Relaxed structures from a DFT study of these cases:
- a Si dangling bond (backed by three C) with added F near the interface of Al2O3 on 4H-SiC(0001)
- a Si dangling bond (backed by three C) near the interface of Al2O3 on 4H-SiC(0001)

They can include metastable forms and reference structures, such as a clean host or a free molecule. Learned potentials proposed many of the starting structures, and made any amorphous part.

A periodic cell (Al50C75FH4O81Si75, net moment 1 μB), relaxed in HSE06:
286
Lattice="11.0974 0 0 -0.4268 11.0892 0 0.2194 0.2714 24.2736" pbc="T T T"
C 8.18 0.786 0.121
C 5.623 9.624 0.115
C 10.316 3.058 0.218
C 7.307 3.732 0.221
C 4.277 4.422 0.175
C 6.481 6.644 0.22
C 3.424 7.501 0.209
C 0.419 8.196 0.161
C 8.677 8.901 0.245
C 2.589 10.467 0.208
C 0.05 0.08 0.286
C 5.173 1.504 0.317
C 1.277 5.187 0.292
C 2.211 2.317 0.362
C 9.454 5.964 0.425
Si 1.676 6.958 0.736
Si 6.49 0.254 0.796
Si 8.601 2.507 0.798
Si 4.732 6.18 0.757
Si 6.897 8.391 0.779
Si 3.956 9.218 0.778
Si 0.874 9.879 0.837
Si 0.456 1.826 0.886
Si 5.601 3.258 0.851
Si 7.724 5.438 0.907
Si 8.997 10.666 0.86
Si 3.486 1.054 0.971
Si 2.629 4.036 0.993
Si 10.7 4.721 1.037
Si 9.908 7.687 0.979
C 1.678 6.88 2.595
C 3.943 9.268 2.605
C 6.477 0.292 2.721
C 8.597 2.511 2.729
C 4.723 6.224 2.697
C 6.909 8.436 2.703
C 3.466 1.052 2.82
C 0.491 1.78 2.781
C 5.596 3.262 2.755
C 2.609 4.007 2.84
C 7.725 5.465 2.792
C 9.872 7.699 2.838
C 0.933 9.891 2.777
C 9.031 10.655 2.759
C 10.71 4.719 2.874
Si 2.25 8.61 3.023
Si 5.181 7.966 3.34
Si 1.763 0.541 3.426
Si 9.867 1.293 3.399
Si 6.889 2.022 3.367
Si 3.903 2.782 3.435
Si 8.99 4.225 3.432
Si 6.005 4.996 3.386
Si 3.016 5.752 3.402
Si 0.05 6.464 3.428
Si 8.152 7.2 3.407
Si 10.302 9.421 3.425
Si 7.319 10.154 3.379
Si 4.342 10.91 3.385
Si 0.907 3.495 3.462
F 3.09 7.804 4.191
C 1.745 0.561 5.315
C 9.863 1.301 5.3
C 6.876 2.026 5.277
C 3.895 2.764 5.321
C 0.903 3.504 5.34
C 9.004 4.245 5.32
C 6.013 4.997 5.288
C 3.018 5.707 5.332
C 0.069 6.477 5.324
C 8.164 7.211 5.303
C 5.204 7.969 5.294
C 10.286 9.445 5.314
C 7.308 10.163 5.283
C 4.315 10.889 5.291
C 2.137 8.734 5.793
Si 6.452 0.299 5.914
Si 3.465 1.037 5.931
Si 0.468 1.789 5.947
Si 8.573 2.523 5.931
Si 5.606 3.269 5.921
Si 10.719 4.744 5.945
Si 7.723 5.488 5.925
Si 4.742 6.233 5.926
Si 9.872 7.709 5.932
Si 6.891 8.444 5.937
Si 9 10.67 5.929
Si 2.613 3.993 5.957
Si 1.748 6.93 6.047
Si 3.927 9.193 6.024
Si 0.845 9.974 6.005
C 6.446 0.301 7.806
C 3.464 1.042 7.818
C 0.477 1.783 7.834
C 8.57 2.525 7.82
C 5.61 3.274 7.811
C 2.613 3.996 7.844
C 10.718 4.742 7.833
C 7.735 5.495 7.809
C 4.747 6.232 7.824
C 9.871 7.713 7.814
C 6.882 8.446 7.828
C 9.005 10.669 7.818
C 1.752 6.925 7.914
C 3.92 9.191 7.904
C 0.886 9.932 7.891
Si 8.137 0.798 8.448
Si 5.177 1.544 8.432
Si 10.28 3.011 8.444
Si 4.327 4.501 8.448
Si 2.193 2.274 8.463
Si 7.312 3.786 8.459
Si 1.325 5.207 8.504
Si 9.44 5.993 8.452
Si 6.461 6.717 8.464
Si 3.471 7.452 8.496
Si 0.471 8.182 8.489
Si 8.585 8.938 8.455
Si 5.62 9.675 8.505
Si 2.612 10.422 8.491
Si 10.706 11.155 8.48
C 8.118 0.792 10.345
C 5.178 1.558 10.305
C 10.27 2.996 10.323
C 4.33 4.495 10.343
C 9.458 6.01 10.324
C 6.467 6.713 10.35
C 8.579 8.946 10.333
C 2.2 2.283 10.371
C 7.324 3.808 10.374
C 1.326 5.2 10.4
C 3.461 7.449 10.389
C 0.483 8.171 10.378
C 5.6 9.668 10.403
C 2.611 10.433 10.39
C 10.721 11.134 10.356
Si 0.473 1.778 10.921
Si 8.554 2.513 10.903
Si 5.625 3.275 10.925
Si 8.993 10.665 10.927
Si 6.409 0.311 10.999
Si 3.492 1.075 10.975
Si 2.63 4.005 10.963
Si 10.683 4.731 10.958
Si 7.787 5.552 11.041
Si 4.77 6.222 10.963
Si 1.753 6.922 10.991
Si 9.858 7.729 10.979
Si 6.881 8.428 11.017
Si 3.885 9.176 10.984
Si 0.905 9.892 10.979
H 0.505 1.749 12.395
O 10.56 4.665 12.537
H 4.75 6.182 12.453
O 6.185 0.383 12.631
O 8.434 2.451 12.564
O 5.619 3.204 12.596
O 2.792 4.023 12.641
O 9.748 7.9 12.631
O 6.915 8.287 12.612
O 3.764 9.277 12.635
O 0.889 9.689 12.622
O 9.063 10.737 12.56
O 3.64 1.173 12.65
O 7.995 5.717 12.669
O 1.837 6.876 12.653
Al 4.247 10.854 13.491
Al 4.039 2.926 13.559
Al 8.116 7.425 13.565
Al 6.908 2.353 13.746
Al 9.354 4.09 13.671
Al 2.013 8.496 13.693
Al 10.165 9.435 13.705
Al 9.567 1.04 13.764
Al 2.56 5.432 13.938
O 10.33 2.612 14.134
O 10.475 11.115 14.423
O 7.964 1.031 14.612
O 5.145 1.963 14.639
O 7.74 3.768 14.591
O 8.7 8.904 14.627
O 2.717 10.148 14.618
O 3.944 4.408 14.732
O 2.884 7.095 14.737
O 0.479 8.775 14.793
O 2.02 1.67 14.894
Al 1.086 11.048 14.888
O 1.273 4.551 14.958
Al 0.707 2.801 15.054
O 9.772 5.207 15.065
O 7.638 6.816 15.247
O 5.141 10.496 15.158
Al 7.956 5.133 15.727
Al 6.692 11.19 15.79
Al 0.148 5.487 15.979
Al 3.818 9.625 16.079
Al 4.751 1.372 16.242
Al 8.151 8.38 16.226
Al 4.45 4.397 16.416
Al 2.847 7.169 16.491
O 10.95 2.395 16.625
O 0.982 6.889 16.629
Al 0.38 8.618 16.616
O 0.581 10.685 16.636
O 6.235 4.382 16.76
O 4.53 8.015 16.831
O 6.405 1.387 16.898
O 2.313 8.888 16.868
O 7.372 10.015 16.898
O 3.471 11.13 17.045
O 4.062 2.776 17.127
O 9.707 8.451 17.155
O 8.885 5.067 17.324
O 3.26 5.538 17.264
Al 0.226 0.962 17.574
O 0.349 4.702 17.635
Al 6.85 2.953 17.696
Al 10.035 3.571 17.738
O 7.29 7.451 17.719
Al 1.914 10.457 17.865
O 8.53 2.631 18.089
Al 5.626 7.782 18.213
O 1.841 1.119 18.383
Al 1.884 5.169 18.403
Al 8.638 6.478 18.363
O 9.653 11.215 18.539
Al 3.29 2.117 18.565
O 0.581 9.056 18.619
Al 7.136 10.31 18.683
O 5.551 9.49 18.881
Al 9.9 9.061 18.966
O 10.644 2.586 19.197
O 2.389 3.559 19.192
Al 9.148 1.456 19.389
O 6.167 3.462 19.361
O 9.82 7.234 19.423
O 2.675 10.031 19.372
O 7.378 0.811 19.544
O 4.606 1.195 19.475
O 5.362 6.455 19.518
O 8.203 9.299 19.612
O 1.696 6.43 19.675
Al 4.306 10.473 19.653
O 8.131 5.512 19.769
Al 1.792 8.405 19.815
Al 6.473 5.118 19.95
Al 1.018 2.82 20.076
Al 5.921 2.052 20.453
O 3.419 8.143 20.537
Al 9.429 6.277 20.923
O 1.511 1.369 21.04
O 10.225 9.699 20.972
O 0.646 4.159 21.143
Al 4.423 6.898 21.069
O 9.623 1.175 21.195
Al 1.485 5.783 21.403
Al 8.529 9.184 21.406
O 4.527 10.332 21.417
Al 11.15 0.275 21.496
O 1.385 9.027 21.502
O 4.42 2.563 21.599
O 3.415 5.473 21.601
O 11.018 6.821 21.734
O 8.295 7.396 21.715
O 7.201 2.336 21.793
O 6.446 5.146 21.786
O 5.753 7.88 21.83
O 7.29 10.373 21.931
O 9.238 4.677 22.014
Al 3.041 9.331 21.985
Al 2.987 1.452 22.104
Al 8.267 0.947 22.376
Al 5.783 9.6 22.439
Al 7.649 3.953 22.527
Al -0.018 8.521 22.494
Al 3.937 4.067 22.616
Al 6.894 6.785 22.566
Al 10.829 4.162 22.708
O 2.735 10.963 22.988
O 0.375 0.354 23.148
O 3.552 8.032 23.059
O 9.353 9.149 23.122
O 2.616 2.802 23.183
O 1.224 5.171 23.173
H 5.366 1.776 23.497
H 9.725 6.278 23.611

A periodic cell (Al50C75FH4O81Si75, charge -1), relaxed in HSE06:
286
Lattice="11.0974 0 0 -0.4268 11.0892 0 0.2194 0.2714 24.2736" pbc="T T T"
C 0.453 8.205 0.114
C 0.02 0.165 0.234
C 8.197 0.798 0.157
C 7.342 3.744 0.247
C 4.306 4.469 0.177
C 6.507 6.674 0.207
C 5.626 9.639 0.249
C 5.216 1.541 0.313
C 10.361 3.124 0.251
C 3.488 7.598 0.317
C 8.692 8.918 0.276
C 2.25 2.363 0.366
C 1.323 5.284 0.385
C 9.482 5.991 0.443
Si 0.87 9.942 0.616
Si 6.514 0.282 0.824
Si 8.646 2.526 0.813
Si 4.767 6.222 0.77
Si 6.919 8.412 0.826
Si 0.494 1.876 0.887
Si 5.631 3.29 0.858
Si 7.75 5.455 0.901
Si 1.746 7.064 0.851
C 2.627 10.449 0.894
Si 9.015 10.684 0.891
Si 3.551 1.12 1.01
Si 2.664 4.083 1.004
Si 9.925 7.716 0.982
Si 10.741 4.769 1.079
Si 4.014 9.231 1.072
C 1.741 10.206 2.183
C 6.509 0.333 2.75
C 4.77 6.243 2.724
C 0.534 1.813 2.784
C 8.65 2.521 2.752
C 5.653 3.308 2.769
C 7.74 5.451 2.796
C 1.779 7.035 2.763
C 9.825 7.647 2.85
C 6.959 8.425 2.759
C 9.03 10.658 2.802
C 3.613 1.21 2.867
C 2.647 4.07 2.858
C 10.753 4.767 2.911
C 4.089 9.189 2.909
Si 1.915 0.629 3.31
Si 2.326 8.777 3.325
Si 9.915 1.298 3.425
Si 6.929 2.055 3.385
Si 9.028 4.24 3.445
Si 6.039 5.006 3.402
Si 3.065 5.808 3.415
Si 8.146 7.145 3.426
Si 5.272 7.93 3.434
Si 7.294 10.175 3.412
Si 4.4 10.958 3.447
Si 3.976 2.876 3.471
Si 0.946 3.529 3.47
Si 0.087 6.511 3.476
F 0.417 9.319 3.572
Si 9.927 9.297 3.635
C 1.761 0.539 5.241
C 9.872 1.302 5.327
C 6.893 2.05 5.299
C 0.925 3.523 5.348
C 9.019 4.258 5.337
C 6.026 5.005 5.309
C 3.051 5.771 5.317
C 8.152 7.197 5.33
C 5.202 7.944 5.332
C 2.208 8.732 5.276
C 7.285 10.176 5.318
C 4.338 10.938 5.332
C 3.912 2.813 5.352
C 0.063 6.506 5.358
C 10.157 9.428 5.471
Si 6.453 0.331 5.944
Si 3.464 1.062 5.916
Si 0.496 1.781 5.922
Si 8.589 2.538 5.947
Si 5.62 3.286 5.947
Si 1.78 7.009 5.937
Si 3.908 9.2 5.928
Si 0.882 9.919 5.917
Si 2.629 4.041 5.954
Si 10.734 4.761 5.955
Si 7.728 5.483 5.952
Si 4.759 6.238 5.954
Si 9.836 7.686 6.012
Si 6.884 8.444 5.961
Si 8.955 10.695 6.012
C 6.448 0.319 7.829
C 3.457 1.062 7.808
C 0.489 1.785 7.816
C 8.575 2.537 7.839
C 5.617 3.286 7.834
C 2.619 4.027 7.84
C 10.723 4.753 7.842
C 7.736 5.497 7.836
C 4.751 6.237 7.842
C 1.765 6.979 7.835
C 6.879 8.453 7.845
C 3.896 9.195 7.831
C 0.9 9.922 7.814
C 9.858 7.702 7.87
C 8.987 10.691 7.876
Si 5.17 1.557 8.436
Si 2.193 2.295 8.45
Si 10.292 3.014 8.442
Si 8.132 0.818 8.484
Si 7.314 3.791 8.485
Si 4.33 4.512 8.462
Si 1.333 5.249 8.472
Si 9.439 5.987 8.486
Si 6.461 6.724 8.482
Si 3.469 7.472 8.469
Si 0.475 8.195 8.469
Si 8.576 8.947 8.485
Si 5.598 9.684 8.482
Si 2.606 10.429 8.451
Si 10.724 11.151 8.454
C 5.169 1.566 10.306
C 10.273 2.997 10.322
C 10.729 11.132 10.338
C 8.114 0.801 10.369
C 2.196 2.297 10.358
C 7.319 3.811 10.402
C 4.328 4.504 10.355
C 1.323 5.222 10.381
C 9.452 6.008 10.352
C 6.462 6.72 10.363
C 3.456 7.465 10.367
C 0.48 8.181 10.363
C 8.57 8.95 10.354
C 5.588 9.678 10.39
C 2.606 10.439 10.355
Si 0.477 1.778 10.912
Si 8.559 2.518 10.918
Si 5.615 3.277 10.944
Si 8.998 10.669 10.932
Si 6.4 0.321 10.998
Si 3.481 1.076 10.957
Si 2.623 4.017 10.954
Si 10.682 4.731 10.965
Si 4.758 6.238 10.961
Si 1.751 6.939 10.976
Si 9.855 7.734 10.989
Si 6.87 8.437 11.026
Si 3.876 9.191 10.971
Si 0.91 9.898 10.972
Si 7.777 5.558 11.064
H 0.506 1.741 12.387
O 10.544 4.635 12.543
H 4.724 6.209 12.452
O 6.188 0.413 12.633
O 3.613 1.159 12.628
O 8.446 2.44 12.576
O 5.595 3.178 12.615
O 2.773 4.017 12.632
O 1.827 6.889 12.633
O 9.742 7.9 12.64
O 6.898 8.302 12.622
O 3.766 9.294 12.618
O 0.91 9.706 12.614
O 9.075 10.732 12.565
O 7.966 5.734 12.687
Al 4.252 10.868 13.517
Al 3.997 2.876 13.561
Al 8.08 7.42 13.59
Al 6.891 2.293 13.73
Al 9.343 4.048 13.688
Al 2.027 8.487 13.675
Al 10.137 9.409 13.73
Al 9.559 1.015 13.789
Al 2.556 5.399 13.944
O 10.325 2.582 14.165
O 10.458 11.083 14.452
O 7.949 0.998 14.617
O 5.066 1.858 14.629
O 7.71 3.731 14.571
O 2.729 10.122 14.619
O 3.914 4.343 14.739
O 2.892 7.062 14.709
O 8.674 8.87 14.65
O 0.488 8.759 14.77
O 2.007 1.631 14.883
O 1.252 4.531 14.94
Al 1.088 10.997 14.869
Al 0.709 2.778 15.076
O 9.732 5.183 15.066
O 5.169 10.424 15.136
O 7.586 6.796 15.267
Al 7.88 5.099 15.716
Al 6.68 11.155 15.809
Al 0.122 5.483 15.945
Al 3.852 9.578 16.075
Al 4.695 1.339 16.271
Al 8.099 8.354 16.271
Al 4.417 4.348 16.428
Al 2.882 7.145 16.47
O 0.999 6.863 16.585
Al 0.401 8.591 16.599
O 0.609 10.614 16.619
O 10.995 2.395 16.661
O 6.196 4.315 16.714
O 4.559 7.989 16.765
O 6.355 1.345 16.876
O 2.334 8.845 16.88
O 7.402 10.015 16.923
O 9.714 8.426 17.122
O 3.486 11.058 17.058
O 4.019 2.736 17.168
O 3.241 5.507 17.235
O 8.771 5.032 17.311
Al 0.259 0.904 17.507
Al 6.836 2.894 17.647
O 0.273 4.721 17.589
Al 9.964 3.575 17.716
O 7.218 7.487 17.793
O 8.509 2.541 17.945
Al 1.934 10.413 17.89
O 1.849 1.055 18.348
Al 1.825 5.171 18.34
Al 5.427 7.768 18.334
Al 8.498 6.399 18.39
O 10.102 0.22 18.494
Al 3.226 2.108 18.628
O 0.604 8.952 18.599
Al 7.184 10.283 18.722
Al 9.936 8.874 18.908
O 5.594 9.531 18.918
O 2.283 3.572 19.14
O 10.446 2.811 19.298
O 6.201 3.344 19.327
Al 9.141 1.468 19.364
O 9.749 7.141 19.391
O 7.364 0.803 19.542
O 4.553 1.134 19.538
O 5.528 6.213 19.458
O 3.759 7.827 19.527
O 2.617 9.99 19.461
O 1.632 6.385 19.625
Al 1.985 8.243 19.626
O 8.37 9.38 19.672
Al 4.273 10.399 19.718
O 8.185 5.351 19.794
Al 6.546 4.931 20.001
Al 0.854 3.048 20.085
Al 5.954 1.964 20.433
Al 4.439 6.812 20.76
Al 9.366 6.211 20.929
O 1.327 1.621 20.961
O 9.573 1.005 21.115
O 0.67 4.336 21.216
O 10.48 9.636 21.152
Al 1.477 5.989 21.43
Al 11.226 0.327 21.512
O 4.374 2.646 21.536
O 1.767 8.301 21.468
Al 8.568 9.186 21.478
O 4.415 10.158 21.477
O 3.407 5.584 21.581
O 10.882 6.774 21.747
O 8.217 7.377 21.663
O 7.205 2.261 21.816
O 6.469 5.033 21.818
O 5.609 7.732 21.775
Al 2.85 1.588 21.942
O 7.197 10.249 22.012
O 9.231 4.649 22.067
Al 2.857 9.532 22.204
O 2.063 11.038 22.35
Al 8.291 0.84 22.389
Al 0.033 8.423 22.432
Al 6.829 6.726 22.526
Al 7.676 3.872 22.567
Al 3.939 4.137 22.592
Al 5.617 9.427 22.576
Al 10.864 4.304 22.766
O 11 0.652 23.162
O 2.628 2.859 23.185
O 1.256 5.359 23.247
O 9.345 9.091 23.161
O 3.756 8.446 23.255
H 5.409 1.811 23.493
H 9.746 6.304 23.628

A periodic cell (Al50C75H4O81Si75), relaxed in r2SCAN:
285
Lattice="11.0974 0 0 -0.4268 11.0892 0 0.2194 0.2714 24.2736" pbc="T T T"
C 8.168 0.786 0.119
C 10.323 3.083 0.236
C 7.308 3.738 0.225
C 4.276 4.452 0.176
C 6.474 6.66 0.193
C 0.445 8.226 0.168
C 5.577 9.624 0.187
C 0.047 0.1 0.305
C 5.167 1.522 0.317
C 3.443 7.537 0.294
C 8.666 8.909 0.264
C 2.572 10.502 0.325
C 2.206 2.357 0.379
C 1.287 5.251 0.383
C 9.457 5.982 0.421
Si 6.477 0.262 0.804
Si 8.602 2.515 0.797
Si 5.601 3.276 0.847
Si 4.741 6.197 0.766
Si 6.884 8.399 0.791
Si 0.454 1.85 0.894
Si 7.724 5.453 0.889
Si 1.705 7.03 0.853
Si 3.929 9.221 0.931
Si 0.856 9.908 0.896
Si 8.99 10.68 0.86
Si 3.486 1.101 0.994
Si 2.634 4.071 1.007
Si 9.913 7.704 0.972
Si 10.7 4.747 1.058
C 6.464 0.304 2.728
C 8.597 2.524 2.73
C 4.734 6.236 2.708
C 6.902 8.441 2.716
C 3.469 1.074 2.836
C 0.489 1.812 2.788
C 5.597 3.278 2.755
C 7.728 5.479 2.781
C 1.753 6.983 2.767
C 9.885 7.713 2.833
C 3.887 9.223 2.796
C 0.909 9.932 2.783
C 9.018 10.672 2.76
C 2.615 4.037 2.853
C 10.715 4.75 2.887
Si 1.753 0.568 3.427
Si 9.866 1.308 3.402
Si 6.889 2.035 3.37
Si 3.909 2.803 3.445
Si 8.992 4.242 3.433
Si 6.016 5.005 3.391
Si 3.046 5.771 3.418
Si 8.161 7.21 3.405
Si 5.185 7.957 3.367
Si 2.184 8.702 3.421
Si 10.294 9.446 3.423
Si 7.311 10.167 3.381
Si 4.342 10.927 3.426
Si 0.908 3.521 3.468
Si 0.061 6.488 3.46
C 1.759 0.564 5.314
C 9.869 1.309 5.302
C 6.881 2.039 5.281
C 3.901 2.789 5.327
C 0.912 3.519 5.343
C 9.005 4.254 5.321
C 6.02 5.006 5.292
C 3.044 5.754 5.313
C 0.06 6.482 5.338
C 8.16 7.218 5.301
C 5.177 7.958 5.278
C 2.188 8.697 5.313
C 10.298 9.446 5.311
C 7.309 10.17 5.284
C 4.326 10.919 5.311
Si 6.461 0.314 5.923
Si 3.47 1.059 5.938
Si 0.48 1.792 5.947
Si 8.58 2.531 5.935
Si 5.614 3.28 5.929
Si 2.621 4.023 5.948
Si 7.729 5.495 5.931
Si 4.752 6.24 5.933
Si 9.868 7.718 5.937
Si 6.88 8.45 5.926
Si 3.9 9.189 5.932
Si 0.909 9.926 5.942
Si 9.012 10.672 5.928
Si 10.719 4.752 5.952
Si 1.765 6.974 5.955
C 6.452 0.31 7.809
C 3.469 1.057 7.819
C 0.485 1.788 7.829
C 8.577 2.531 7.824
C 5.616 3.283 7.816
C 2.621 4.017 7.833
C 10.721 4.749 7.835
C 7.739 5.5 7.815
C 4.753 6.237 7.823
C 1.764 6.964 7.839
C 9.869 7.719 7.814
C 6.876 8.449 7.816
C 3.895 9.188 7.827
C 0.913 9.917 7.825
C 9.012 10.671 7.813
Si 5.182 1.553 8.437
Si 10.288 3.015 8.449
Si 10.728 11.145 8.449
Si 8.146 0.801 8.45
Si 2.197 2.289 8.459
Si 7.317 3.791 8.468
Si 4.333 4.51 8.453
Si 1.334 5.237 8.472
Si 9.443 5.999 8.458
Si 6.463 6.723 8.468
Si 3.47 7.463 8.468
Si 0.478 8.191 8.465
Si 8.582 8.944 8.452
Si 5.602 9.676 8.471
Si 2.615 10.425 8.464
C 8.125 0.793 10.346
C 5.181 1.564 10.309
C 10.277 2.999 10.329
C 4.333 4.501 10.35
C 9.46 6.013 10.33
C 8.577 8.949 10.33
C 10.732 11.129 10.333
C 2.203 2.292 10.368
C 7.326 3.809 10.386
C 1.332 5.218 10.378
C 6.469 6.717 10.354
C 3.461 7.457 10.367
C 0.486 8.177 10.361
C 5.591 9.67 10.38
C 2.615 10.435 10.368
Si 0.48 1.775 10.918
Si 8.561 2.514 10.911
Si 5.625 3.279 10.94
Si 9.002 10.666 10.924
Si 6.411 0.31 10.993
Si 3.492 1.076 10.97
Si 2.629 4.015 10.962
Si 10.692 4.739 10.959
Si 4.768 6.233 10.963
Si 1.755 6.933 10.981
Si 9.861 7.734 10.979
Si 6.878 8.435 11.014
Si 3.883 9.18 10.975
Si 0.913 9.896 10.971
Si 7.788 5.554 11.051
H 0.511 1.727 12.393
O 10.579 4.673 12.542
H 4.736 6.204 12.455
O 6.193 0.376 12.629
O 3.632 1.16 12.647
O 8.443 2.443 12.571
O 5.609 3.198 12.612
O 2.78 4.024 12.643
O 1.835 6.884 12.643
O 9.749 7.906 12.633
O 6.912 8.301 12.614
O 3.767 9.273 12.628
O 0.904 9.703 12.617
O 9.078 10.739 12.559
O 7.996 5.719 12.682
Al 4.26 10.847 13.504
Al 4.014 2.902 13.576
Al 8.105 7.433 13.582
Al 9.36 4.107 13.679
Al 2.024 8.491 13.689
Al 10.157 9.434 13.718
Al 9.571 1.05 13.768
Al 6.906 2.343 13.752
Al 2.559 5.426 13.947
O 10.334 2.624 14.149
O 10.478 11.12 14.437
O 7.968 1.026 14.616
O 5.125 1.926 14.646
O 7.737 3.763 14.589
O 8.691 8.902 14.641
O 2.731 10.143 14.627
O 3.933 4.385 14.748
O 2.886 7.087 14.737
O 0.485 8.769 14.787
O 2.034 1.675 14.891
Al 1.101 11.044 14.875
O 1.266 4.556 14.964
Al 0.714 2.808 15.069
O 9.757 5.236 15.064
O 5.166 10.463 15.155
O 7.603 6.819 15.261
Al 7.916 5.129 15.731
Al 6.705 11.172 15.796
Al 0.138 5.502 15.978
Al 3.847 9.605 16.088
Al 4.74 1.36 16.265
Al 8.125 8.376 16.252
Al 4.445 4.385 16.436
Al 2.871 7.163 16.5
O 10.968 2.402 16.648
O 0.997 6.888 16.626
Al 0.392 8.61 16.613
O 0.604 10.663 16.628
O 6.236 4.361 16.741
O 4.559 8.001 16.789
O 6.4 1.362 16.896
O 2.339 8.881 16.899
O 7.414 10.029 16.915
O 9.711 8.447 17.144
O 3.487 11.103 17.072
O 4.064 2.761 17.163
O 8.845 5.051 17.32
O 3.258 5.527 17.277
Al 0.244 0.938 17.536
O 0.329 4.712 17.631
Al 6.864 2.925 17.66
Al 10.021 3.579 17.755
O 7.254 7.479 17.771
Al 1.921 10.456 17.889
O 8.538 2.589 18.04
Al 5.519 7.77 18.282
O 1.84 1.125 18.367
Al 1.869 5.159 18.407
Al 8.573 6.44 18.379
Al 3.292 2.103 18.612
O 0.596 8.995 18.602
O 9.693 11.259 18.554
Al 7.167 10.306 18.701
Al 9.928 8.969 18.943
O 5.588 9.525 18.882
O 2.376 3.557 19.21
O 10.579 2.683 19.286
O 6.193 3.374 19.332
Al 9.158 1.467 19.393
O 5.481 6.273 19.443
O 9.781 7.196 19.419
O 4.597 1.128 19.528
O 2.571 10.093 19.478
O 7.392 0.809 19.569
O 1.635 6.392 19.69
O 3.678 7.953 19.71
Al 1.919 8.324 19.689
O 8.292 9.354 19.654
Al 4.256 10.366 19.678
O 8.185 5.404 19.782
Al 6.536 4.986 19.96
Al 0.991 2.864 20.109
Al 5.961 1.975 20.42
Al 4.422 6.852 20.794
Al 9.399 6.235 20.929
O 1.49 1.395 21.046
O 10.367 9.639 21.066
O 9.582 1.088 21.205
O 0.69 4.182 21.217
Al 1.462 5.843 21.43
Al 8.543 9.164 21.444
O 4.419 10.164 21.443
Al 11.14 0.284 21.508
O 1.621 8.646 21.481
O 4.402 2.616 21.584
O 3.404 5.569 21.585
O 8.241 7.368 21.694
O 5.658 7.774 21.749
O 7.182 2.282 21.81
O 6.453 5.057 21.79
O 10.945 6.788 21.751
O 9.239 4.641 22.042
O 7.206 10.276 21.975
Al 2.964 1.551 22.099
Al 2.937 9.497 22.235
Al 8.216 0.869 22.381
Al 7.661 3.896 22.543
Al 6.83 6.73 22.523
Al 0.022 8.477 22.454
Al 5.679 9.46 22.5
Al 3.947 4.141 22.595
Al 10.847 4.21 22.75
O 2.682 11.078 23.046
O 9.351 9.13 23.129
O 0.384 0.379 23.156
O 2.594 2.889 23.183
O 1.229 5.289 23.23
O 3.671 8.238 23.164
H 5.352 1.794 23.497
H 9.729 6.295 23.607
